Relaxed surfaces of BiSe (P-3m1)

Miller indices refer to the conventional cell with roughly a = 4.2 Å, c = 24.1 Å. A slab's termination, or an adsorbate's site, needn't be the most stable one. Unless it was free, the lattice is the bulk crystal's, which may come from another functional.

A (0001) slab (6 Bi and 6 Se atoms), relaxed in r2SCAN+rVV10:
12
Lattice="4.2107 0 0 -2.1053 3.6465 0 0 0 35.1989" pbc="T T F"
Se 0 2.431 7.232
Bi 0 0 8.735
Se 2.105 1.216 10.653
Bi 0 2.431 12.522
Se 0 0 14.066
Bi 2.105 1.216 16.72
Bi 0 2.431 18.479
Se 0 0 21.132
Bi 2.105 1.216 22.677
Se 0 2.431 24.546
Bi 0 0 26.464
Se 2.105 1.216 27.967
